Relaxed structures: P-3m1 Mg3Sb2(0001) on Fm-3m MnSe(100)

7 cells of Mg3Sb2(0001) on 4 of MnSe(100), with [1-100] along [011]; the film is strained by −3.3% and −4.4% in the plane and +2.4% along its normal. The learned potential PET-MAD placed the film on the substrate, for up to three pairs of terminations. DFT then relaxed up to 6 Å on each side of the interface, with the rest of the substrate held and the rest of the film rigid, and the same atoms of each slab alone.

The interface (84 Mg, 72 Mn, 56 Sb and 72 Se atoms), relaxed in r2SCAN+rVV10:
284
Lattice="-7.6391 0 0 -3.8196 -15.26 0 0 0 67.2" pbc="T T F"
Se -9.55 -13.379 7.679
Se -5.731 -13.379 7.679
Se -9.551 -9.565 7.68
Se -5.731 -9.565 7.68
Se -5.731 -5.749 7.679
Se -1.911 -5.749 7.679
Se -5.731 -1.935 7.68
Se -1.912 -1.935 7.68
Mn -7.641 -11.47 7.903
Mn -3.822 -11.47 7.903
Mn -7.642 -7.654 7.903
Mn -3.822 -7.654 7.903
Mn -7.641 -3.84 7.903
Mn -3.822 -3.84 7.903
Mn -7.642 -0.024 7.903
Mn -3.822 -0.024 7.903
Mn -9.548 -13.379 10.431
Mn -5.729 -13.379 10.431
Mn -9.549 -9.564 10.431
Mn -5.729 -9.564 10.431
Mn -5.729 -5.748 10.431
Mn -1.909 -5.748 10.431
Mn -5.729 -1.934 10.431
Mn -1.909 -1.934 10.431
Se -7.639 -11.474 10.54
Se -3.82 -11.474 10.54
Se -7.639 -7.66 10.54
Se -3.82 -7.66 10.54
Se -7.639 -3.844 10.54
Se -3.82 -3.844 10.54
Se -7.639 -0.03 10.54
Se -3.82 -0.03 10.54
Se -9.549 -13.38 13.247
Se -5.729 -13.38 13.247
Mn -7.639 -11.472 13.247
Mn -3.82 -11.472 13.247
Se -9.549 -9.565 13.247
Se -5.729 -9.565 13.247
Mn -7.639 -7.657 13.247
Mn -3.82 -7.657 13.247
Se -5.729 -5.75 13.247
Se -1.91 -5.75 13.247
Mn -7.639 -3.842 13.247
Mn -3.82 -3.842 13.247
Se -5.729 -1.935 13.247
Se -1.91 -1.935 13.247
Mn -7.639 -0.028 13.247
Mn -3.82 -0.028 13.247
Mn -9.549 -13.375 15.946
Mn -5.729 -13.375 15.946
Se -7.639 -11.468 15.946
Se -3.82 -11.468 15.946
Mn -9.549 -9.56 15.946
Mn -5.729 -9.56 15.946
Se -7.639 -7.653 15.946
Se -3.82 -7.653 15.946
Mn -5.729 -5.745 15.946
Mn -1.91 -5.745 15.946
Se -7.639 -3.838 15.946
Se -3.82 -3.838 15.946
Mn -5.729 -1.93 15.946
Mn -1.91 -1.93 15.946
Se -7.639 -0.023 15.946
Se -3.82 -0.023 15.946
Se -9.549 -13.371 18.645
Se -5.729 -13.371 18.645
Mn -7.639 -11.463 18.645
Mn -3.82 -11.463 18.645
Se -9.549 -9.556 18.645
Se -5.729 -9.556 18.645
Mn -7.639 -7.648 18.645
Mn -3.82 -7.648 18.645
Se -5.729 -5.741 18.645
Se -1.91 -5.741 18.645
Mn -7.639 -3.833 18.645
Mn -3.82 -3.833 18.645
Se -5.729 -1.926 18.645
Se -1.91 -1.926 18.645
Mn -7.639 -0.018 18.645
Mn -3.82 -0.018 18.645
Mn -9.549 -13.366 21.344
Mn -5.729 -13.366 21.344
Se -7.639 -11.459 21.344
Se -3.82 -11.459 21.344
Mn -9.549 -9.551 21.344
Mn -5.729 -9.551 21.344
Se -7.639 -7.644 21.344
Se -3.82 -7.644 21.344
Mn -5.729 -5.736 21.344
Mn -1.91 -5.736 21.344
Se -7.639 -3.829 21.344
Se -3.82 -3.829 21.344
Mn -5.729 -1.921 21.344
Mn -1.91 -1.921 21.344
Se -7.639 -0.014 21.344
Se -3.82 -0.014 21.344
Se -9.549 -13.362 24.044
Se -5.729 -13.362 24.044
Mn -7.639 -11.454 24.044
Mn -3.82 -11.454 24.044
Se -9.549 -9.547 24.044
Se -5.729 -9.547 24.044
Mn -7.639 -7.639 24.044
Mn -3.82 -7.639 24.044
Se -5.729 -5.732 24.044
Se -1.91 -5.732 24.044
Mn -7.639 -3.824 24.044
Mn -3.82 -3.824 24.044
Se -5.729 -1.917 24.044
Se -1.91 -1.917 24.044
Mn -7.639 -0.009 24.044
Mn -3.82 -0.009 24.044
Mn -5.68 -13.361 26.708
Se -7.639 -11.45 26.696
Mn -5.668 -9.525 26.727
Se -3.821 -3.813 26.742
Mn -1.854 -1.94 26.727
Se -3.818 -0.021 26.686
Mn -9.625 -13.371 26.799
Se -3.84 -11.451 26.766
Mn -9.612 -9.569 26.821
Se -7.638 -7.661 26.765
Se -3.811 -7.624 26.811
Mn -5.741 -5.726 26.765
Mn -1.891 -5.743 26.764
Se -7.639 -3.845 26.8
Mn -5.799 -1.911 26.808
Se -0.026 -0.024 26.766
Mn -7.69 -15.172 29.201
Mn -7.688 -11.494 29.221
Mn -3.867 -3.704 29.318
Se -5.776 -13.347 29.428
Mn -7.678 -7.698 29.362
Se -9.602 -13.362 29.459
Se -5.761 -9.526 29.461
Se -1.914 -5.785 29.498
Se -5.732 -5.638 29.508
Se -1.945 -1.912 29.456
Se -9.543 -9.624 29.565
Se -5.727 -1.821 29.562
Mn -3.875 -15.255 29.867
Mn -3.873 -11.424 29.9
Mn -3.89 -7.517 29.934
Mn -7.711 -3.889 29.973
Mg -5.598 -13.331 32.047
Mg -9.134 -10.948 32.029
Mg -5.601 -9.18 32.05
Mg -5.314 -0.389 32.009
Mg -9.198 -6.572 32.062
Mg -5.358 -4.784 32.068
Mg -1.796 -2.206 32.052
Sb -4.072 -11.243 32.889
Sb -4.105 -7.037 32.899
Sb -7.918 -4.339 32.897
Sb -0.252 -0.151 32.886
Sb -8.058 -13.3 33.101
Sb -7.984 -8.769 33.196
Sb -4.177 -2.57 33.215
Mg -10.542 -13.318 34.688
Mg -2.886 -8.991 34.723
Mg -6.719 -2.359 34.719
Mg -6.703 -11.156 34.759
Mg -6.629 -6.778 34.788
Mg -2.813 -4.575 34.796
Mg -2.885 -0.206 34.761
Sb -5.411 -13.31 36.402
Sb -9.243 -11.128 36.406
Sb -5.41 -8.966 36.409
Sb -9.241 -6.756 36.394
Sb -5.422 -4.602 36.394
Sb -1.589 -2.394 36.413
Sb -5.423 -0.229 36.409
Mg -7.951 -13.309 37.483
Mg -4.132 -11.129 37.483
Mg -7.951 -8.949 37.483
Mg -4.132 -6.769 37.483
Mg -7.951 -4.589 37.483
Mg -4.132 -2.409 37.483
Mg -0.312 -0.229 37.483
Mg -5.419 -13.31 39.356
Mg -9.238 -11.13 39.356
Mg -5.419 -8.95 39.356
Mg -9.238 -6.77 39.356
Mg -5.419 -4.59 39.356
Mg -1.599 -2.41 39.356
Mg -5.419 -0.23 39.356
Sb -7.954 -13.31 40.434
Sb -4.134 -11.13 40.434
Sb -7.954 -8.95 40.434
Sb -4.134 -6.77 40.434
Sb -7.954 -4.59 40.434
Sb -4.134 -2.41 40.434
Sb -0.314 -0.23 40.434
Mg -10.505 -13.309 42.108
Mg -6.686 -11.129 42.108
Mg -2.866 -8.949 42.108
Mg -6.686 -6.769 42.108
Mg -2.866 -4.589 42.108
Mg -6.686 -2.409 42.108
Mg -2.866 -0.229 42.108
Sb -5.416 -13.31 43.78
Sb -9.236 -11.13 43.78
Sb -5.416 -8.95 43.78
Sb -9.236 -6.77 43.78
Sb -5.416 -4.59 43.78
Sb -1.597 -2.41 43.78
Sb -5.416 -0.23 43.78
Mg -7.951 -13.309 44.859
Mg -4.132 -11.129 44.859
Mg -7.951 -8.949 44.859
Mg -4.132 -6.769 44.859
Mg -7.951 -4.589 44.859
Mg -4.132 -2.409 44.859
Mg -0.312 -0.229 44.859
Mg -5.419 -13.31 46.732
Mg -9.238 -11.13 46.732
Mg -5.419 -8.95 46.732
Mg -9.238 -6.77 46.732
Mg -5.419 -4.59 46.732
Mg -1.599 -2.41 46.732
Mg -5.419 -0.23 46.732
Sb -7.954 -13.31 47.81
Sb -4.134 -11.13 47.81
Sb -7.954 -8.95 47.81
Sb -4.134 -6.77 47.81
Sb -7.954 -4.59 47.81
Sb -4.134 -2.41 47.81
Sb -0.314 -0.23 47.81
Mg -10.505 -13.309 49.483
Mg -6.686 -11.129 49.483
Mg -2.866 -8.949 49.483
Mg -6.686 -6.769 49.483
Mg -2.866 -4.589 49.483
Mg -6.686 -2.409 49.483
Mg -2.866 -0.229 49.483
Sb -5.416 -13.31 51.156
Sb -9.236 -11.13 51.156
Sb -5.416 -8.95 51.156
Sb -9.236 -6.77 51.156
Sb -5.416 -4.59 51.156
Sb -1.597 -2.41 51.156
Sb -5.416 -0.23 51.156
Mg -7.951 -13.309 52.234
Mg -4.132 -11.129 52.234
Mg -7.951 -8.949 52.234
Mg -4.132 -6.769 52.234
Mg -7.951 -4.589 52.234
Mg -4.132 -2.409 52.234
Mg -0.312 -0.229 52.234
Mg -5.419 -13.31 54.107
Mg -9.238 -11.13 54.107
Mg -5.419 -8.95 54.107
Mg -9.238 -6.77 54.107
Mg -5.419 -4.59 54.107
Mg -1.599 -2.41 54.107
Mg -5.419 -0.23 54.107
Sb -7.953 -13.311 55.187
Sb -4.134 -11.131 55.187
Sb -7.953 -8.951 55.187
Sb -4.134 -6.771 55.187
Sb -7.953 -4.591 55.187
Sb -4.134 -2.411 55.187
Sb -0.314 -0.231 55.187
Mg -10.504 -13.312 56.818
Mg -6.684 -11.132 56.818
Mg -2.864 -8.952 56.818
Mg -6.684 -6.772 56.818
Mg -2.864 -4.592 56.818
Mg -6.684 -2.412 56.818
Mg -2.864 -0.232 56.818
Sb -5.431 -13.31 58.547
Sb -9.251 -11.13 58.547
Sb -5.431 -8.95 58.547
Sb -9.251 -6.77 58.547
Sb -5.431 -4.59 58.547
Sb -1.612 -2.41 58.547
Sb -5.431 -0.23 58.547
Mg -7.966 -13.309 59.452
Mg -4.146 -11.129 59.452
Mg -7.966 -8.949 59.452
Mg -4.146 -6.769 59.452
Mg -7.966 -4.589 59.452
Mg -4.146 -2.409 59.452
Mg -0.327 -0.229 59.452

The strained slab of P-3m1 Mg3Sb2(0001) alone (84 Mg and 56 Sb atoms), relaxed in r2SCAN+rVV10:
140
Lattice="-7.6391 0 0 -3.8196 -15.26 0 0 0 40.32" pbc="T T F"
Mg -5.433 -13.307 6.517
Mg -9.253 -11.127 6.517
Mg -5.433 -8.947 6.517
Mg -9.253 -6.767 6.517
Mg -5.433 -4.587 6.517
Mg -1.613 -2.407 6.517
Mg -5.433 -0.227 6.517
Sb -7.967 -13.307 7.387
Sb -4.147 -11.127 7.387
Sb -7.967 -8.947 7.387
Sb -4.147 -6.767 7.387
Sb -7.967 -4.587 7.387
Sb -4.147 -2.407 7.387
Sb -0.328 -0.227 7.387
Mg -10.528 -13.309 9.113
Mg -6.709 -11.129 9.113
Mg -2.889 -8.949 9.113
Mg -6.709 -6.769 9.113
Mg -2.889 -4.589 9.113
Mg -6.709 -2.409 9.113
Mg -2.889 -0.229 9.113
Sb -5.443 -13.31 10.771
Sb -9.262 -11.13 10.771
Sb -5.443 -8.95 10.771
Sb -9.262 -6.77 10.771
Sb -5.443 -4.59 10.771
Sb -1.623 -2.41 10.771
Sb -5.443 -0.23 10.771
Mg -7.977 -13.31 11.848
Mg -4.158 -11.13 11.848
Mg -7.977 -8.95 11.848
Mg -4.158 -6.77 11.848
Mg -7.977 -4.59 11.848
Mg -4.158 -2.41 11.848
Mg -0.338 -0.23 11.848
Mg -5.445 -13.311 13.721
Mg -9.264 -11.131 13.721
Mg -5.445 -8.951 13.721
Mg -9.264 -6.771 13.721
Mg -5.445 -4.591 13.721
Mg -1.625 -2.411 13.721
Mg -5.445 -0.231 13.721
Sb -7.98 -13.311 14.799
Sb -4.16 -11.131 14.799
Sb -7.98 -8.951 14.799
Sb -4.16 -6.771 14.799
Sb -7.98 -4.591 14.799
Sb -4.16 -2.411 14.799
Sb -0.34 -0.231 14.799
Mg -10.531 -13.31 16.472
Mg -6.712 -11.13 16.472
Mg -2.892 -8.95 16.472
Mg -6.712 -6.77 16.472
Mg -2.892 -4.59 16.472
Mg -6.712 -2.41 16.472
Mg -2.892 -0.23 16.472
Sb -5.442 -13.311 18.145
Sb -9.262 -11.131 18.145
Sb -5.442 -8.951 18.145
Sb -9.262 -6.771 18.145
Sb -5.442 -4.591 18.145
Sb -1.623 -2.411 18.145
Sb -5.442 -0.231 18.145
Mg -7.977 -13.31 19.223
Mg -4.158 -11.13 19.223
Mg -7.977 -8.95 19.223
Mg -4.158 -6.77 19.223
Mg -7.977 -4.59 19.223
Mg -4.158 -2.41 19.223
Mg -0.338 -0.23 19.223
Mg -5.445 -13.311 21.096
Mg -9.264 -11.131 21.096
Mg -5.445 -8.951 21.096
Mg -9.264 -6.771 21.096
Mg -5.445 -4.591 21.096
Mg -1.625 -2.411 21.096
Mg -5.445 -0.231 21.096
Sb -7.98 -13.311 22.174
Sb -4.16 -11.131 22.174
Sb -7.98 -8.951 22.174
Sb -4.16 -6.771 22.174
Sb -7.98 -4.591 22.174
Sb -4.16 -2.411 22.174
Sb -0.34 -0.231 22.174
Mg -10.531 -13.31 23.848
Mg -6.712 -11.13 23.848
Mg -2.892 -8.95 23.848
Mg -6.712 -6.77 23.848
Mg -2.892 -4.59 23.848
Mg -6.712 -2.41 23.848
Mg -2.892 -0.23 23.848
Sb -5.442 -13.311 25.52
Sb -9.262 -11.131 25.52
Sb -5.442 -8.951 25.52
Sb -9.262 -6.771 25.52
Sb -5.442 -4.591 25.52
Sb -1.623 -2.411 25.52
Sb -5.442 -0.231 25.52
Mg -7.977 -13.31 26.599
Mg -4.158 -11.13 26.599
Mg -7.977 -8.95 26.599
Mg -4.158 -6.77 26.599
Mg -7.977 -4.59 26.599
Mg -4.158 -2.41 26.599
Mg -0.338 -0.23 26.599
Mg -5.445 -13.311 28.472
Mg -9.264 -11.131 28.472
Mg -5.445 -8.951 28.472
Mg -9.264 -6.771 28.472
Mg -5.445 -4.591 28.472
Mg -1.625 -2.411 28.472
Mg -5.445 -0.231 28.472
Sb -7.979 -13.312 29.552
Sb -4.16 -11.132 29.552
Sb -7.979 -8.952 29.552
Sb -4.16 -6.772 29.552
Sb -7.979 -4.592 29.552
Sb -4.16 -2.412 29.552
Sb -0.34 -0.232 29.552
Mg -10.53 -13.313 31.182
Mg -6.71 -11.133 31.182
Mg -2.89 -8.953 31.182
Mg -6.71 -6.773 31.182
Mg -2.89 -4.593 31.182
Mg -6.71 -2.413 31.182
Mg -2.89 -0.233 31.182
Sb -5.457 -13.311 32.912
Sb -9.277 -11.131 32.912
Sb -5.457 -8.951 32.912
Sb -9.277 -6.771 32.912
Sb -5.457 -4.591 32.912
Sb -1.638 -2.411 32.912
Sb -5.457 -0.231 32.912
Mg -7.992 -13.31 33.816
Mg -4.172 -11.13 33.816
Mg -7.992 -8.95 33.816
Mg -4.172 -6.77 33.816
Mg -7.992 -4.59 33.816
Mg -4.172 -2.41 33.816
Mg -0.352 -0.23 33.816
